Relaxed structures from a DFT study of the asymmetric 50.1° grain boundary (2 -3 0)/(-2 8 -7) (Σ39) in L12 Ni3Si

They can include metastable forms and reference structures, such as a clean host or a free molecule. Learned potentials proposed many of the starting structures, and made any amorphous part.

A form of the boundary (306 Ni and 102 Si atoms), relaxed in r2SCAN:
408
Lattice="10.3924 0 -0.0074 -3.4641 12.4901 -0.0038 4.3287 3.7071 33.1235" pbc="T T T"
Ni 0 0 0
Ni 6.937 0.026 0.029
Si -1.732 6.245 0
Si 1.741 6.247 0.008
Si 5.164 6.226 -0.003
Ni 3.467 10.104 0.391
Ni 6.922 10.084 0.445
Ni 1.733 3.848 0.517
Ni 8.666 3.844 0.511
Ni 5.186 3.851 0.507
Ni 0.008 10.076 0.457
Ni 6.933 7.662 0.917
Si 1.732 1.447 0.989
Si 5.193 1.445 0.984
Si 8.658 1.444 0.968
Ni -0.001 7.686 0.97
Ni 3.465 7.72 0.975
Ni 3.452 5.3 1.429
Ni 6.936 5.279 1.429
Ni -1.722 11.528 1.424
Ni 1.734 11.541 1.411
Ni 5.187 11.527 1.432
Ni 0.007 5.288 1.492
Ni 6.914 2.865 1.928
Si -1.723 9.118 1.866
Si 1.725 9.114 1.887
Si 5.198 9.124 1.882
Ni 0.013 2.896 1.967
Ni 3.452 2.929 2.029
Ni 3.467 0.494 2.379
Ni 10.392 0.484 2.404
Ni 1.736 6.737 2.405
Ni 5.179 6.708 2.381
Ni 8.681 6.717 2.427
Ni 6.914 0.458 2.472
Ni 0.034 10.545 2.834
Ni 3.428 10.493 2.795
Ni 6.942 10.577 2.831
Si 1.724 4.319 2.936
Si 5.191 4.327 2.892
Si 8.661 4.334 2.896
Ni 8.667 1.925 3.348
Ni 6.926 8.172 3.278
Ni 1.717 1.904 3.42
Ni 5.187 1.942 3.415
Ni -0.005 8.135 3.421
Ni 3.492 8.118 3.425
Ni 6.913 5.781 3.797
Si -1.746 12.032 3.809
Si 1.722 12.028 3.83
Si 5.192 12.013 3.8
Ni 3.409 5.681 3.865
Ni 0.072 5.758 3.947
Ni -1.725 9.587 4.221
Ni 6.943 3.376 4.301
Ni 1.727 9.513 4.327
Ni 5.211 9.648 4.252
Ni 0.017 3.384 4.411
Ni 3.358 3.317 4.553
Si 1.774 7.151 4.745
Si 5.239 7.228 4.736
Ni 3.492 0.915 4.795
Ni 6.957 1.035 4.922
Ni 10.327 0.95 4.85
Si 8.68 7.166 4.858
Ni 3.42 11.123 5.115
Ni 5.202 4.747 5.224
Ni 8.608 4.847 5.246
Ni 6.948 11.048 5.222
Ni -0.028 11.076 5.178
Ni 1.74 4.784 5.605
Ni 6.961 8.602 5.647
Si 8.642 2.36 5.659
Si 1.539 2.377 5.842
Si 5.178 2.475 5.755
Ni -0.15 8.679 5.936
Ni 3.649 8.796 5.859
Ni 6.809 6.215 6.171
Ni 3.744 6.36 6.215
Ni -1.751 12.535 6.24
Ni 5.206 12.308 6.289
Si 1.628 10.283 6.425
Ni 1.83 12.647 6.402
Ni -0.142 6.182 6.483
Si 8.607 10.194 6.456
Ni 6.965 3.788 6.722
Si 5.54 10.022 6.717
Ni 9.908 3.718 6.92
Ni 1.762 7.618 6.919
Ni 3.352 1.694 7.052
Ni 3.959 4.145 7.282
Ni 10.334 1.293 7.38
Ni 8.324 7.636 7.376
Ni 3.533 10.768 7.477
Ni 5.652 7.857 7.566
Ni 0.019 11.606 7.589
Ni 7.866 1.661 7.684
Si 2.068 5.521 7.689
Si 8.486 5.274 7.759
Ni 1.593 3.366 7.949
Ni 7.202 11.32 7.921
Ni 5.516 2.303 8.015
Si 3.498 8.51 8.159
Ni 1.32 9.398 8.415
Ni -1.047 9.673 8.401
Ni 6.395 5.63 8.47
Ni 4.111 6.323 8.641
Si -0.201 7.562 8.607
Si 5.069 12.105 8.599
Ni 2.764 12.586 8.831
Ni 1.807 1.35 8.985
Ni 0.131 5.198 8.964
Si 0.555 13.302 9.029
Si 9.678 2.672 9.096
Ni 5.348 9.818 9.056
Ni 7.365 3.455 9.211
Ni 1.859 7.123 9.32
Ni 7.452 8.814 9.36
Si 4.979 4.086 9.457
Ni 8.426 6.493 9.731
Ni 2.663 4.811 9.763
Ni 3.129 10.339 9.769
Ni 0.916 11.19 9.824
Ni -1.393 11.702 9.783
Ni 6.785 12.819 9.922
Ni 7.973 1.244 10.134
Si 6.083 7.223 10.088
Ni 5.66 1.889 10.38
Ni 3.34 2.631 10.398
Ni 3.907 8.094 10.372
Ni 0.98 3.276 10.511
Si 1.592 8.925 10.735
Ni -0.695 9.55 10.714
Ni 9.089 4.249 10.76
Si 7.296 10.587 10.753
Ni 6.778 5.072 10.918
Ni 5 11.382 10.912
Ni 4.491 5.818 11.044
Ni -0.044 7.237 11.105
Si 2.71 12.161 11.187
Ni 0.353 12.923 11.344
Si -1.887 13.67 11.41
Ni 2.287 6.588 11.511
Ni 9.656 2.018 11.626
Ni 8.005 8.135 11.618
Ni 5.729 9.091 11.568
Si 7.359 2.877 11.755
Ni 5.027 3.625 11.907
Si 2.706 4.356 12.088
Ni 3.391 9.824 12.058
Ni 10.877 5.128 12.172
Ni 1.009 10.681 12.168
Ni 9.059 11.418 12.194
Si 8.535 5.983 12.279
Ni 6.757 12.266 12.372
Ni 6.155 6.836 12.523
Ni 4.439 13.089 12.55
Si 3.903 7.626 12.782
Ni 2.13 13.871 12.759
Ni 3.302 2.195 12.886
Ni 1.511 8.404 12.947
Ni 11.397 2.933 13.02
Si 9.639 9.18 13.042
Ni 9.087 3.792 13.193
Ni 7.343 10.003 13.152
Ni 6.759 4.599 13.335
Si 5.063 10.842 13.362
Ni 4.409 5.385 13.485
Ni 2.749 11.624 13.564
Ni 10.153 6.938 13.692
Si 0.423 12.422 13.726
Ni 2.08 6.179 13.823
Ni 8.519 13.194 13.812
Ni 7.88 7.767 14.003
Si 6.19 14.021 13.998
Ni 5.59 8.612 14.107
Ni 7.344 2.347 14.152
Si 5.034 3.152 14.319
Ni 3.287 9.367 14.389
Ni 2.708 3.934 14.506
Ni 1.012 10.186 14.543
Si 10.8 4.715 14.6
Ni 9.093 10.956 14.59
Ni 8.49 5.53 14.781
Ni 6.786 11.767 14.791
Si 6.183 6.332 14.942
Ni 4.476 12.589 14.966
Ni 3.906 7.127 15.141
Ni 2.159 13.385 15.146
Si 1.583 7.936 15.339
Ni -0.161 14.181 15.286
Ni 11.384 2.467 15.428
Ni 9.687 8.703 15.398
Ni 9.082 3.284 15.591
Si 7.346 9.522 15.572
Ni 6.77 4.09 15.752
Ni 5.046 10.334 15.771
Ni 4.47 4.884 15.911
Si 2.732 11.139 15.959
Ni 0.407 11.943 16.108
Ni 2.189 5.69 16.168
Ni 10.265 6.473 16.171
Si 8.505 12.735 16.228
Ni 7.933 7.291 16.378
Ni 6.2 13.527 16.403
Ni 5.617 8.09 16.564
Si 3.885 14.335 16.56
Ni 5.033 2.654 16.725
Ni 3.301 8.889 16.751
Si 2.728 3.445 16.901
Ni 10.827 4.237 17.02
Ni 0.968 9.708 16.957
Ni 9.045 10.491 16.961
Si 8.501 5.042 17.169
Ni 6.763 11.296 17.217
Ni 6.187 5.847 17.358
Ni 4.463 12.09 17.376
Ni 2.152 12.896 17.538
Si 3.887 6.658 17.556
Ni 1.546 7.478 17.73
Ni -0.151 13.714 17.7
Ni 11.394 2 17.843
Si 9.651 8.244 17.789
Ni 9.075 2.796 17.982
Ni 7.328 9.054 17.987
Ni 6.757 3.592 18.163
Si 5.051 9.848 18.187
Ni 4.447 4.413 18.337
Ni 2.743 10.651 18.348
Ni 2.14 5.225 18.539
Si 0.433 11.466 18.528
Ni 10.221 5.995 18.585
Ni 8.525 12.247 18.623
Ni 7.946 6.814 18.739
Si 6.199 13.029 18.81
Ni 5.643 7.569 19.022
Ni 3.889 13.834 18.977
Si 5.043 2.16 19.13
Ni 3.353 8.414 19.126
Ni 2.715 2.986 19.316
Ni 9.153 10.002 19.306
Si 10.81 3.758 19.402
Ni 1.08 9.242 19.437
Ni 8.484 4.557 19.564
Ni 6.824 10.796 19.644
Si 6.17 5.339 19.766
Ni 4.475 11.581 19.794
Ni 2.146 12.388 19.935
Ni 3.891 6.177 19.977
Si 1.594 7.001 20.087
Ni -0.163 13.248 20.108
Ni 9.722 7.777 20.182
Ni 7.931 13.985 20.243
Si 7.331 8.555 20.346
Ni 9.104 2.309 20.369
Ni 6.794 3.092 20.579
Ni 5.078 9.344 20.606
Ni 4.476 3.915 20.757
Si 2.698 10.198 20.85
Ni 2.174 4.762 20.934
Ni 10.224 5.5 20.961
Ni 0.356 11.053 20.956
Si 8.527 11.824 21.04
Ni 7.842 6.356 21.07
Ni 6.206 12.556 21.221
Si 3.874 13.304 21.373
Ni 3.228 8.046 21.51
Ni 1.577 14.163 21.502
Ni 5.504 7.09 21.561
Ni 8.946 9.592 21.617
Si 13.12 2.51 21.719
Ni 10.88 3.258 21.784
Si 8.524 4.019 21.941
Ni 11.277 8.943 22.023
Ni 6.742 10.363 22.084
Ni 6.233 4.799 22.217
Ni 4.456 11.108 22.21
Si 3.938 5.593 22.375
Ni 11.928 6.63 22.414
Si 9.641 7.256 22.394
Ni 2.145 11.932 22.368
Ni 10.253 12.905 22.617
Ni 7.893 13.55 22.731
Ni 5.573 14.292 22.749
Ni 7.326 8.086 22.756
Si 5.15 8.957 23.041
Ni 3.26 14.937 22.994
Ni 4.449 3.362 23.207
Ni 12.626 4.479 23.345
Ni 10.317 4.991 23.304
Ni 8.104 5.841 23.36
Ni 2.807 9.688 23.398
Ni 8.571 11.37 23.366
Si 6.254 12.095 23.671
Ni 3.782 7.366 23.768
Ni 9.374 9.058 23.808
Ni 3.868 12.725 23.918
Si 1.555 13.508 24.032
Si 10.679 2.879 24.099
Ni 5.885 6.362 24.072
Ni 9.426 14.831 24.144
Ni 11.103 10.983 24.164
Ni 8.469 3.595 24.297
Si 6.165 4.076 24.53
Si 11.434 8.619 24.521
Ni 7.123 9.858 24.487
Ni 12.28 6.507 24.727
Ni 9.913 6.783 24.713
Ni 4.838 10.55 24.659
Si 7.735 7.671 24.969
Ni 5.718 13.877 25.113
Ni 4.031 4.86 25.207
Ni 9.64 12.814 25.179
Si 9.165 10.659 25.439
Si 2.747 10.907 25.369
Ni 3.368 14.519 25.445
Ni 11.215 4.574 25.54
Ni 5.581 8.324 25.563
Ni 7.7 5.412 25.652
Ni 0.9 14.887 25.749
Ni 2.909 8.544 25.753
Ni 7.274 12.035 25.846
Ni 7.881 14.486 26.077
Ni 9.471 8.563 26.209
Ni 1.325 12.463 26.208
Si 5.693 6.159 26.411
Ni 4.269 12.393 26.406
Ni 11.376 9.999 26.645
Ni 9.403 3.533 26.726
Si 9.606 5.898 26.704
Si 13.019 5.987 26.665
Ni 6.027 3.872 26.84
Ni 12.984 3.646 26.888
Ni 7.49 9.82 26.914
Ni 4.424 9.965 26.957
Ni 11.383 7.502 27.193
Ni 7.584 7.385 27.269
Si 9.695 13.803 27.286
Si 6.055 13.705 27.374
Ni 4.272 7.579 27.481
Ni 9.493 11.397 27.523
Si 2.591 13.82 27.47
Ni 4.285 5.132 27.906
Ni 2.625 11.334 27.882
Ni 6.032 11.434 27.905
Ni 7.814 5.058 28.014
Ni 11.261 5.105 27.95
Ni 4.277 15.146 28.206
Si 2.554 9.015 28.27
Ni 0.906 15.23 28.278
Ni 7.741 15.266 28.334
Si 5.994 8.953 28.392
Si 9.46 9.03 28.384
Ni 7.876 12.864 28.575
Ni 11.216 12.797 28.718
Ni 9.506 6.667 28.801
Ni 4.29 12.805 28.827
Ni 6.023 6.532 28.876
Ni 12.958 6.594 28.908
Ni 11.162 10.422 29.181
Si 12.979 4.149 29.319
Si 6.042 4.168 29.329
Si 9.512 4.153 29.298
Ni 4.32 10.4 29.331
Ni 7.825 10.5 29.264
Ni 11.238 8.046 29.708
Ni 7.741 8.063 29.703
Ni 6.047 14.238 29.713
Ni 9.517 14.276 29.708
Ni 2.567 14.255 29.78
Ni 4.307 8.008 29.851
Si 2.573 11.846 30.232
Si 6.043 11.854 30.236
Si 9.51 11.862 30.192
Ni 4.292 5.604 30.297
Ni 11.2 5.635 30.294
Ni 7.805 5.687 30.334
Ni 9.497 9.444 30.724
Ni 2.553 9.463 30.701
Ni 6.054 9.472 30.747
Ni 0.841 15.697 30.725
Ni 4.32 15.722 30.656
Ni 7.766 15.686 30.75
Ni 7.781 13.252 31.099
Si 6.036 7.057 31.247
Si 9.508 7.067 31.242
Ni 4.319 13.316 31.201
Ni 11.221 13.285 31.162
Si 12.956 7.063 31.262
Ni 11.226 10.893 31.636
Ni 9.499 4.64 31.718
Ni 6.047 4.654 31.696
Ni 12.956 4.653 31.704
Ni 4.297 10.902 31.699
Ni 7.782 10.88 31.699
Si 6.04 14.736 32.145
Si 9.501 14.734 32.139
Ni 4.3 8.518 32.211
Ni 7.769 8.46 32.154
Ni 11.235 8.495 32.158
Si 2.575 14.737 32.161
Ni 2.568 12.337 32.618
Ni 6.048 12.33 32.622
Ni 9.5 12.333 32.612
Ni 4.311 6.097 32.683
Ni 7.767 6.076 32.738
Ni 11.226 6.105 32.671
Ni 4.297 16.154 33.099

A form of the boundary (306 Ni and 102 Si atoms), relaxed in r2SCAN:
408
Lattice="10.3924 0 -0.0071 -3.4641 12.4901 -0.0051 4.0206 3.6365 33.1966" pbc="T T T"
Ni 0 0 0
Si -1.732 6.245 0
Si 1.739 6.25 0.008
Si 5.167 6.221 -0.003
Ni 6.931 0.04 0.051
Ni 3.469 10.11 0.363
Ni 6.919 10.078 0.438
Ni 5.186 3.848 0.524
Ni 8.669 3.847 0.521
Ni 1.736 3.86 0.525
Ni 0.001 10.066 0.456
Ni 6.931 7.652 0.902
Si 5.205 1.447 0.983
Si 1.724 1.453 0.999
Si 8.66 1.451 0.987
Ni 0.005 7.672 0.951
Ni 3.459 7.722 0.973
Ni 3.456 5.308 1.426
Ni -1.731 11.531 1.399
Ni 1.732 11.531 1.413
Ni 5.19 11.526 1.424
Ni 0 5.285 1.518
Ni 6.943 5.272 1.457
Ni 6.92 2.859 1.931
Si -1.732 9.112 1.86
Si 1.723 9.113 1.863
Si 5.199 9.119 1.868
Ni 0.027 2.895 1.974
Ni 3.442 2.949 2.062
Ni 3.472 0.509 2.337
Ni 10.379 0.481 2.41
Ni 1.731 6.719 2.414
Ni 5.193 6.701 2.381
Ni 8.674 6.737 2.422
Ni 6.92 0.455 2.498
Ni 3.447 10.491 2.77
Ni -0.006 10.556 2.823
Ni 6.941 10.564 2.832
Si 5.205 4.329 2.9
Si 8.67 4.343 2.919
Si 1.73 4.33 2.951
Ni 6.907 8.167 3.272
Ni 1.711 1.876 3.444
Ni 5.198 1.951 3.416
Ni 8.675 1.951 3.358
Ni 0.003 8.147 3.393
Ni 3.492 8.122 3.401
Si -1.755 12.007 3.744
Ni 6.952 5.787 3.842
Si 1.719 12.02 3.814
Si 5.198 12.006 3.8
Ni 3.445 5.689 3.855
Ni 0.008 5.796 3.978
Ni -1.735 9.529 4.241
Ni 6.965 3.385 4.303
Ni 1.721 9.559 4.261
Ni 5.192 9.636 4.261
Ni 0.048 3.411 4.402
Ni 3.316 3.3 4.611
Ni 3.515 0.869 4.734
Si 1.785 7.219 4.715
Si 5.224 7.209 4.732
Ni 10.272 0.96 4.858
Si 8.674 7.171 4.893
Ni 7.021 1.056 4.952
Ni 3.415 11.127 5.094
Ni 5.198 4.713 5.222
Ni -0.073 11.044 5.166
Ni 6.949 11.013 5.224
Ni 8.624 4.795 5.362
Ni 1.762 4.958 5.522
Si 5.193 2.443 5.728
Ni 6.909 8.563 5.656
Si 8.676 2.445 5.751
Ni 3.567 8.776 5.844
Si 1.505 2.434 5.882
Ni -0.058 8.658 5.936
Ni -1.793 12.508 6.128
Ni 6.803 6.192 6.216
Ni 3.815 6.335 6.239
Ni 5.199 12.236 6.304
Si 1.623 10.301 6.372
Ni 1.868 12.659 6.399
Si -1.799 10.116 6.476
Ni -0.211 6.218 6.565
Ni 6.885 3.743 6.739
Si 5.478 9.969 6.709
Ni 3.325 1.671 6.933
Ni 10.258 3.809 6.901
Ni 1.805 7.42 6.931
Ni 3.782 4.107 7.225
Ni 10.151 1.357 7.374
Ni 8.329 7.69 7.383
Ni 3.479 10.77 7.476
Ni 7.593 1.512 7.576
Ni 5.572 7.802 7.595
Ni 0.033 11.601 7.551
Si 1.84 5.276 7.719
Si 8.412 5.201 7.771
Ni 7.12 11.305 7.936
Ni 5.367 2.324 8.028
Si 3.416 8.494 8.154
Ni 1.222 9.329 8.314
Si -1.778 13.145 8.288
Ni 1.618 2.934 8.364
Ni 6.235 5.536 8.472
Ni -1.147 9.791 8.484
Ni 3.922 6.267 8.63
Si 4.959 12.103 8.634
Si -0.436 7.668 8.903
Ni 2.556 12.563 8.86
Si 9.537 2.768 9.084
Ni -0.015 5.131 9.064
Ni 5.258 9.806 9.051
Ni 0.264 13.411 9.11
Ni 7.289 3.416 9.169
Ni 1.663 7.06 9.305
Ni 7.347 8.748 9.37
Si 4.751 4.023 9.47
Ni 3.006 10.301 9.749
Ni 2.479 4.774 9.817
Ni 8.238 6.404 9.76
Ni 0.778 11.105 9.835
Ni -1.481 11.774 9.944
Ni 6.754 12.997 9.864
Ni 7.856 1.244 10.105
Si 5.923 7.161 10.075
Ni 5.537 1.928 10.405
Ni 3.746 8.046 10.362
Ni 3.122 2.634 10.577
Ni 0.787 3.251 10.658
Si 1.432 8.9 10.701
Si 7.153 10.566 10.722
Ni 8.907 4.208 10.843
Ni -0.875 9.528 10.777
Ni 6.586 4.982 10.924
Ni 4.88 11.377 10.887
Ni 4.321 5.771 11.061
Ni -0.217 7.204 11.186
Si 2.555 12.143 11.172
Ni 0.27 12.878 11.421
Ni 2.119 6.558 11.514
Si -1.994 13.644 11.507
Ni 7.842 8.086 11.644
Ni 5.581 9.06 11.556
Ni 9.479 1.981 11.702
Si 7.209 2.828 11.808
Ni 4.871 3.595 11.991
Ni 3.245 9.793 12.052
Si 2.546 4.351 12.171
Ni 10.71 5.11 12.246
Ni 0.865 10.624 12.183
Si 8.362 5.946 12.329
Ni 8.94 11.384 12.288
Ni 6.639 12.225 12.34
Ni 5.996 6.794 12.523
Ni 4.29 13.019 12.561
Si 3.746 7.589 12.789
Ni 2.006 13.845 12.787
Ni 1.362 8.364 12.943
Ni 3.162 2.145 12.97
Ni 11.244 2.903 13.094
Si 9.487 9.134 13.09
Ni 7.191 9.961 13.159
Ni 8.939 3.764 13.256
Ni 6.62 4.577 13.374
Si 4.913 10.801 13.367
Ni 4.274 5.362 13.537
Ni 2.585 11.584 13.578
Ni 1.943 6.151 13.839
Ni 10.008 6.91 13.761
Si 0.272 12.377 13.769
Ni 8.351 13.16 13.873
Ni 7.72 7.722 14.035
Si 6.033 13.979 14.035
Ni 5.434 8.573 14.118
Ni 7.203 2.308 14.186
Si 4.892 3.119 14.371
Ni 3.13 9.329 14.395
Ni 2.57 3.904 14.555
Ni 0.847 10.139 14.559
Si 10.654 4.69 14.656
Ni 8.919 10.913 14.654
Ni 8.341 5.497 14.838
Ni 6.612 11.727 14.79
Si 6.031 6.301 14.983
Ni 4.311 12.546 14.991
Ni 3.754 7.099 15.173
Ni 2.004 13.355 15.174
Ni -0.313 14.143 15.336
Si 1.423 7.901 15.355
Ni 9.518 8.665 15.444
Ni 11.234 2.44 15.477
Ni 8.927 3.247 15.643
Si 7.187 9.481 15.601
Ni 6.616 4.057 15.795
Ni 4.886 10.292 15.788
Ni 4.318 4.86 15.972
Si 2.577 11.098 15.975
Ni 0.258 11.897 16.134
Ni 2.029 5.665 16.186
Ni 10.107 6.445 16.232
Si 8.348 12.69 16.264
Ni 7.776 7.253 16.427
Ni 6.045 13.483 16.427
Ni 5.463 8.053 16.601
Si 3.731 14.298 16.596
Ni 4.881 2.624 16.774
Ni 3.15 8.853 16.775
Si 2.578 3.417 16.937
Ni 0.819 9.662 16.97
Ni 8.898 10.442 17.016
Ni 10.669 4.21 17.067
Si 8.349 5.009 17.227
Ni 6.609 11.246 17.23
Ni 6.04 5.815 17.414
Ni 4.31 12.05 17.407
Si 3.74 6.625 17.6
Ni 2 12.86 17.559
Ni -0.307 13.667 17.724
Ni 1.408 7.442 17.757
Si 9.504 8.206 17.846
Ni 11.239 1.963 17.865
Ni 8.922 2.752 18.027
Ni 7.173 9.008 18.028
Ni 6.615 3.56 18.211
Si 4.896 9.806 18.219
Ni 4.314 4.38 18.411
Ni 2.585 10.61 18.364
Ni 2.007 5.194 18.548
Si 0.273 11.416 18.545
Ni 10.08 5.968 18.642
Ni 8.356 12.202 18.646
Ni 7.797 6.778 18.806
Si 6.034 12.988 18.83
Ni 3.723 13.798 19.016
Ni 5.492 7.534 19.083
Si 4.893 2.128 19.166
Ni 3.206 8.385 19.167
Ni 2.575 2.947 19.328
Si 10.654 3.73 19.433
Ni 0.918 9.197 19.441
Ni 8.983 9.956 19.362
Ni 8.341 4.523 19.623
Ni 6.653 10.745 19.664
Si 6.013 5.306 19.834
Ni 4.306 11.53 19.827
Ni 1.987 12.342 19.946
Ni 3.735 6.146 20.042
Si 1.439 6.973 20.111
Ni -0.317 13.204 20.108
Ni 7.764 13.962 20.232
Ni 9.565 7.743 20.258
Ni 8.92 2.262 20.415
Si 7.18 8.518 20.413
Ni 6.636 3.088 20.641
Ni 4.93 9.313 20.678
Ni 4.287 3.882 20.861
Ni 1.987 4.723 20.914
Si 2.564 10.161 20.873
Ni 10.061 5.483 21.018
Ni 0.216 10.997 20.956
Si 8.38 11.756 21.031
Ni 7.681 6.314 21.15
Ni 6.055 12.512 21.21
Si 3.718 13.279 21.394
Ni 1.447 14.126 21.499
Ni 5.345 7.047 21.645
Ni 3.084 8.021 21.557
Si 12.92 2.462 21.695
Ni 8.808 9.549 21.687
Ni 10.656 3.229 21.781
Si 8.371 3.964 22.03
Ni 11.144 8.903 22.016
Ni 6.605 10.336 22.14
Ni 6.047 4.73 22.315
Ni 4.341 11.124 22.278
Ni 11.801 6.579 22.425
Ni 2.02 11.899 22.359
Si 3.773 5.541 22.479
Si 9.495 7.207 22.501
Ni 10.14 12.856 22.543
Ni 7.804 13.473 22.625
Ni 7.18 8.061 22.84
Ni 5.39 14.179 22.796
Si 5.003 8.946 23.127
Ni 3.07 14.863 23.097
Ni 4.173 3.11 23.338
Ni 12.408 4.333 23.257
Ni 10.149 5.002 23.367
Ni 2.688 9.703 23.441
Ni 8.447 11.333 23.385
Ni 7.92 5.806 23.453
Si 6.175 12.084 23.732
Ni 3.58 7.359 23.832
Ni 9.263 9.046 23.896
Ni 3.638 12.691 24.033
Ni 10.662 2.696 24.092
Ni 10.941 10.976 24.137
Si 1.389 13.339 24.118
Ni 5.668 6.301 24.15
Ni 8.371 3.544 24.341
Si 11.362 8.439 24.298
Si 5.967 4.004 24.567
Ni 7.004 9.84 24.571
Ni 12.073 6.316 24.718
Ni 4.691 10.571 24.73
Ni 9.309 13.173 24.837
Si 12.705 2.962 24.914
Ni 9.704 6.778 24.888
Si 7.51 7.613 25.047
Ni 5.56 13.783 25.174
Ni 3.806 4.802 25.266
Si 2.515 10.906 25.43
Si 9.087 10.831 25.483
Ni 5.354 8.305 25.607
Ni 3.333 14.595 25.625
Ni 10.894 4.506 25.651
Ni 7.447 5.337 25.726
Ni 2.597 8.417 25.819
Ni 0.775 14.749 25.827
Ni 7.144 12 25.976
Ni 9.121 8.687 26.271
Ni 0.668 12.298 26.3
Ni 7.602 14.436 26.269
Si 5.448 6.138 26.492
Ni 4.041 12.364 26.463
Ni 11.137 9.889 26.637
Si 12.726 5.991 26.725
Ni 9.058 3.448 26.802
Si 9.304 5.806 26.83
Ni 5.727 3.871 26.897
Ni 7.111 9.772 26.962
Ni 4.123 9.915 26.985
Ni 12.719 3.599 27.074
Ni 10.984 7.449 27.266
Si 9.421 13.673 27.32
Ni 7.359 7.331 27.358
Ni 4.017 7.543 27.546
Si 2.25 13.662 27.45
Si 5.733 13.664 27.474
Ni 9.165 11.149 27.679
Ni 2.302 11.312 27.84
Ni 3.978 5.094 27.977
Ni 11 5.063 28.035
Ni 5.728 11.393 27.979
Ni 7.511 4.98 28.108
Ni 3.905 15.051 28.249
Si 2.252 8.936 28.309
Ni 0.654 15.147 28.343
Si 5.703 8.898 28.469
Si 9.141 8.888 28.486
Ni 7.411 15.238 28.467
Ni 7.61 12.806 28.59
Ni 10.879 12.696 28.799
Ni 5.734 6.471 28.941
Ni 9.205 6.548 28.941
Ni 3.962 12.722 28.899
Ni 12.661 6.578 28.961
Ni 10.919 10.311 29.223
Ni 7.481 10.418 29.346
Si 5.728 4.101 29.401
Si 9.207 4.087 29.388
Ni 3.974 10.32 29.36
Si 12.681 4.1 29.458
Ni 7.434 7.985 29.801
Ni 10.924 7.96 29.808
Ni 2.252 14.155 29.843
Ni 5.728 14.156 29.786
Ni 9.215 14.231 29.758
Ni 4.019 7.939 29.93
Si 2.256 11.764 30.282
Si 5.721 11.778 30.302
Si 9.196 11.777 30.251
Ni 3.985 5.543 30.369
Ni 7.479 5.616 30.431
Ni 10.932 5.551 30.378
Ni 4.006 15.652 30.704
Ni 2.252 9.37 30.78
Ni 5.734 9.406 30.82
Ni 9.195 9.388 30.788
Ni 0.547 15.626 30.791
Ni 7.454 15.598 30.864
Ni 7.484 13.158 31.139
Ni 10.9 13.212 31.227
Si 5.727 6.987 31.333
Si 9.204 6.994 31.338
Si 12.658 6.994 31.342
Ni 4.006 13.248 31.271
Ni 3.983 10.835 31.745
Ni 10.927 10.821 31.683
Ni 5.737 4.581 31.778
Ni 9.194 4.576 31.788
Ni 12.657 4.576 31.803
Ni 7.47 10.798 31.776
Ni 7.467 8.385 32.229
Si 2.266 14.656 32.215
Si 5.722 14.66 32.218
Si 9.202 14.654 32.203
Ni 10.921 8.434 32.25
Ni 3.996 8.455 32.3
Ni 10.925 6.041 32.746
Ni 9.19 12.247 32.677
Ni 2.257 12.26 32.681
Ni 5.741 12.259 32.678
Ni 4.008 6.029 32.763
Ni 7.457 5.997 32.838
Ni 3.995 16.066 33.15
